Relaxed structures from a DFT study of interstitial F in amorphous Ga-Zn oxide (Ga:Zn = 5:1)

They can include metastable forms and reference structures, such as a clean host or a free molecule. Learned potentials proposed many of the starting structures, and made any amorphous part.

A periodic cell (FGa60O102Zn12, charge -1), relaxed in r2SCAN:
175
Lattice="12.803 0 0 0 12.803 0 0 0 12.803" pbc="T T T"
O 0.396 2.094 0.07
O 2.4 8.146 0.113
O 7.689 9.28 0.079
Zn 11.829 10.624 0.067
Ga 2.425 9.942 0.223
Ga 9.554 3.137 0.28
O 10.126 1.421 0.424
Ga 3.941 7.208 0.382
O 5.369 0.212 0.548
O 7.615 6.32 0.593
O 9.066 11.75 0.63
Ga 2.134 2.162 0.762
O 11.021 4.243 0.772
O 10.489 9.286 0.846
O 12.622 7.249 0.862
O 5.551 4.209 1.032
Ga 7.194 12.527 0.976
Ga 5.833 2.162 1.107
Ga 7.035 7.935 1.19
O 11.96 12.237 1.254
O 2.298 0.339 1.358
O 1.098 10.492 1.429
O 3.876 10.507 1.385
Zn 1.151 5.919 1.538
O 8.357 3.617 1.604
O 5.236 7.997 1.641
Ga 4.005 12.355 1.569
Ga 7.087 4.983 1.721
Ga 8.746 10.139 1.669
O 3.102 6.109 1.821
Ga 10.218 12.684 1.791
O 7.3 1.327 2.031
Ga 11.442 8.101 1.962
O 4.334 2.218 2.166
O 1.901 3.338 2.167
Zn 3.817 4.164 2.197
Ga 0.777 12.341 2.206
O 7.04 11.2 2.27
Ga 10.947 5.015 2.475
O 8.133 8.599 2.575
O 10.313 6.785 2.738
Ga 4.47 9.265 2.782
O 12.711 5.275 2.898
O 9.881 11.048 2.884
Ga 8.664 2.364 3.005
Ga 1.248 9.578 3.076
O 9.977 1.009 3.215
O 0.105 1.094 3.171
O 7.36 5.784 3.298
O 2.78 8.605 3.309
O 4.617 12.588 3.301
O 12.511 8.653 3.376
O 10.152 3.795 3.539
Ga 3.415 6.633 3.628
Ga 1.24 2.498 3.664
O 1.203 11.341 3.794
Ga 4.369 1.51 3.869
O 4.351 4.977 3.888
Ga 9.035 7.597 3.863
Ga 6.199 11.64 3.873
O 4.91 7.638 4.241
O 5.202 10.118 4.271
Ga 11.377 0.854 4.475
O 2.814 2.205 4.6
Ga 6.358 6.515 4.59
Ga 9.758 10.634 4.641
Ga 0.315 5.203 4.674
O 1.937 6.127 4.696
O 8.207 2.655 4.786
O 10.178 8.819 4.875
O 5.45 2.518 4.96
O 0.457 3.42 5.068
O 6.544 0.053 5.199
O 7.858 7.427 5.244
Ga 9.789 3.526 5.325
Zn 11.976 8.053 5.253
O 8.014 10.675 5.3
O 10.799 11.968 5.378
Ga 1.415 12.185 5.397
Ga 4.746 4.17 5.498
O 0.052 0.615 5.69
O 11.966 6.108 5.747
O 3.013 0.079 5.84
O 10.919 2.146 5.764
Ga 4.532 9.035 5.751
Ga 6.974 1.812 5.895
O 5.796 5.576 6.078
O 0.912 8.436 6.164
Ga 2.059 6.983 6.313
Zn 7.786 8.991 6.318
O 3.26 10.278 6.406
Ga 3.024 1.987 6.528
Ga 12.62 2.378 6.633
O 9.635 4.814 6.56
O 3.757 7.524 6.568
Ga 7.32 11.843 6.664
O 3.555 3.797 6.839
O 0.644 11.219 6.81
O 5.944 8.644 7.014
Ga 11.769 12.069 6.954
O 8.073 0.668 7.122
Ga 1.687 9.756 7.207
Ga 3.95 12.066 7.189
O 6.65 3.083 7.306
Ga 11.273 5.359 7.426
O 5.627 11.39 7.403
O 1.462 1.844 7.513
Ga 5.438 6.797 7.481
O 4.405 1.217 7.566
Zn 8.055 4.472 7.75
O 12.242 3.781 7.816
O 1.699 6.083 7.84
O 7.846 10.419 7.945
O 12.047 0.636 8.25
O 7.174 6.176 8.19
O 10.851 11.044 8.307
O 11.911 6.983 8.356
Ga 5.508 2.318 8.55
Zn 3.165 4.818 8.458
O 9.445 8.282 8.555
Ga 5.952 9.969 8.64
O 2.805 11.989 8.699
Ga 1.245 0.364 8.791
Ga 8.399 1.28 8.838
O 9.072 2.964 8.791
O 4.412 6.301 8.941
Ga 0.817 7.252 8.914
O 1.292 9.093 8.908
Ga 9.385 10.114 8.904
F 4.07 9.72 8.986
O 10.163 5.379 9.115
Ga 7.9 7.443 9.225
Zn 0.442 3.211 9.413
O 6.678 1.252 9.528
Ga 11.323 12.339 9.65
Ga 10.555 7.11 9.664
O 6.484 8.478 9.698
O 9.5 0.207 9.849
O 0.364 11.813 9.794
O 4.507 3.202 9.862
O 2.036 4.19 9.918
Ga 10.107 3.789 10.034
O 1.463 1.586 10.153
Ga 3.944 11.528 10.194
Ga 1.188 10.307 10.319
O 5.724 11.005 10.35
Ga 3.142 2.116 10.587
Ga 5.131 6.64 10.573
O 1.114 6.881 10.699
O 9.16 10.305 10.723
O 4.198 0.51 10.752
O 11.755 3.364 10.779
O 8.79 7.093 10.803
O 6.232 5.207 10.978
Ga 5.993 0.764 11.199
O 11.237 7.87 11.158
Ga 2.064 5.364 11.278
O 2.705 10.744 11.343
O 9.035 3.923 11.541
Zn 6.303 9.485 11.46
Ga 9.139 12.043 11.468
O 11.13 12.088 11.531
Zn 7.996 5.551 11.644
Ga 5.076 3.965 11.76
O 3.803 5.668 11.839
O 0.349 9.652 11.816
O 5.13 7.918 11.871
Zn 9.492 8.683 11.885
O 7.451 12.71 11.918
Ga 0.109 7.813 11.962
O 6.111 2.421 12.096
O 3.304 2.846 12.302
Zn 11.878 0.81 12.497
Ga 12.433 3.726 12.477
O 0.977 4.917 12.66

A periodic cell (FGa60O102Zn12, charge -1), relaxed in HSE06:
175
Lattice="12.803 0 0 0 12.803 0 0 0 12.803" pbc="T T T"
O 0.397 2.1 0.065
O 2.421 8.163 0.115
O 7.69 9.271 0.078
Zn 11.818 10.635 0.06
Ga 2.44 9.95 0.233
Ga 9.554 3.145 0.291
O 10.121 1.43 0.432
Ga 3.945 7.215 0.382
O 5.375 0.201 0.568
O 7.596 6.31 0.596
O 9.071 11.752 0.631
Ga 2.127 2.158 0.76
O 11.024 4.24 0.783
O 10.492 9.288 0.849
O 12.623 7.26 0.853
O 5.549 4.185 1.021
Ga 7.198 12.52 0.981
Ga 5.838 2.139 1.112
Ga 7.04 7.93 1.191
O 11.962 12.243 1.258
O 2.302 0.343 1.364
O 1.109 10.501 1.427
O 3.877 10.517 1.397
Zn 1.153 5.93 1.529
O 8.352 3.607 1.609
O 5.241 8.017 1.626
Ga 4.006 12.361 1.585
Ga 7.077 4.968 1.715
Ga 8.752 10.14 1.665
O 3.109 6.117 1.822
Ga 10.219 12.685 1.793
O 7.311 1.319 2.027
Ga 11.449 8.105 1.958
O 4.353 2.211 2.181
O 1.914 3.322 2.169
Zn 3.825 4.158 2.199
Ga 0.78 12.343 2.206
O 7.048 11.203 2.277
Ga 10.952 5.021 2.481
O 8.147 8.596 2.563
O 10.322 6.793 2.74
Ga 4.468 9.26 2.784
O 12.714 5.281 2.899
O 9.874 11.056 2.884
Ga 8.666 2.358 3.006
Ga 1.253 9.587 3.07
O 9.993 1.018 3.209
O 0.118 1.092 3.18
O 7.316 5.757 3.291
O 2.78 8.615 3.309
O 4.616 12.589 3.315
O 12.519 8.66 3.365
O 10.143 3.811 3.539
Ga 3.417 6.628 3.628
Ga 1.256 2.492 3.667
O 1.203 11.346 3.791
Ga 4.378 1.512 3.879
O 4.317 4.963 3.901
Ga 9.057 7.627 3.861
Ga 6.194 11.64 3.872
O 4.909 7.633 4.227
O 5.206 10.112 4.27
Ga 11.386 0.861 4.475
O 2.819 2.184 4.609
Ga 6.361 6.521 4.586
Ga 9.765 10.649 4.64
Ga 0.324 5.209 4.671
O 1.932 6.149 4.697
O 8.218 2.642 4.787
O 10.19 8.836 4.865
O 5.454 2.517 4.972
O 0.477 3.428 5.059
O 6.562 0.049 5.192
O 7.867 7.43 5.218
Zn 11.987 8.053 5.246
Ga 9.791 3.526 5.319
O 8.033 10.678 5.313
O 10.806 11.978 5.378
Ga 1.411 12.191 5.395
Ga 4.749 4.17 5.503
O 0.052 0.619 5.691
O 10.939 2.162 5.749
O 11.971 6.106 5.743
Ga 4.533 9.04 5.754
O 3.006 0.07 5.853
Ga 6.98 1.811 5.897
O 5.792 5.584 6.071
O 0.913 8.446 6.173
Ga 2.064 7.005 6.308
Zn 7.774 8.994 6.302
O 3.259 10.274 6.417
Ga 3.027 1.98 6.535
Ga 12.637 2.391 6.617
O 9.643 4.8 6.565
O 3.766 7.525 6.555
Ga 7.323 11.846 6.663
O 3.562 3.788 6.841
O 0.638 11.222 6.8
O 5.946 8.643 7.004
Ga 11.77 12.075 6.955
O 8.065 0.67 7.128
Ga 1.681 9.768 7.211
Ga 3.945 12.06 7.196
O 6.653 3.073 7.315
Ga 11.278 5.355 7.423
O 5.628 11.393 7.397
O 1.46 1.836 7.507
Ga 5.442 6.802 7.479
O 4.405 1.212 7.567
O 12.256 3.785 7.804
Zn 8.059 4.472 7.757
O 1.7 6.117 7.834
O 7.847 10.438 7.947
O 7.171 6.183 8.19
O 12.049 0.627 8.256
O 10.847 11.048 8.303
Zn 3.143 4.832 8.44
O 11.905 6.98 8.358
Ga 5.507 2.308 8.552
O 9.441 8.287 8.557
Ga 5.96 9.994 8.644
O 2.806 11.997 8.706
Ga 1.238 0.365 8.792
Ga 8.396 1.28 8.842
O 9.063 2.963 8.818
O 4.42 6.295 8.934
Ga 0.807 7.266 8.911
O 1.287 9.103 8.908
Ga 9.382 10.118 8.899
F 4.076 9.734 8.985
O 10.174 5.372 9.114
Ga 7.89 7.456 9.219
Zn 0.442 3.217 9.416
O 6.677 1.245 9.53
Ga 11.319 12.333 9.647
Ga 10.54 7.105 9.652
O 6.508 8.521 9.68
O 9.495 0.202 9.845
O 0.362 11.812 9.794
O 4.504 3.17 9.874
O 2.024 4.218 9.906
Ga 10.104 3.794 10.047
O 1.475 1.591 10.142
Ga 3.933 11.517 10.2
Ga 1.177 10.307 10.326
O 5.71 11.007 10.36
Ga 3.154 2.082 10.597
Ga 5.088 6.577 10.591
O 1.097 6.895 10.698
O 9.178 10.309 10.717
O 4.201 0.489 10.771
O 11.754 3.372 10.784
O 8.773 7.083 10.788
O 6.209 5.17 10.989
Ga 6 0.743 11.195
O 11.21 7.848 11.156
Ga 2.046 5.376 11.271
O 2.692 10.739 11.346
Zn 6.294 9.463 11.451
Ga 9.139 12.041 11.464
O 11.126 12.102 11.527
O 9.044 3.937 11.555
Zn 7.974 5.551 11.64
Ga 5.069 3.921 11.769
O 3.78 5.667 11.84
O 0.321 9.647 11.804
Ga 0.076 7.816 11.95
O 5.141 7.882 11.855
Zn 9.478 8.678 11.876
O 7.45 12.69 11.923
O 6.109 2.389 12.103
O 3.305 2.829 12.303
Zn 11.866 0.82 12.51
Ga 12.429 3.73 12.48
O 0.97 4.92 12.654
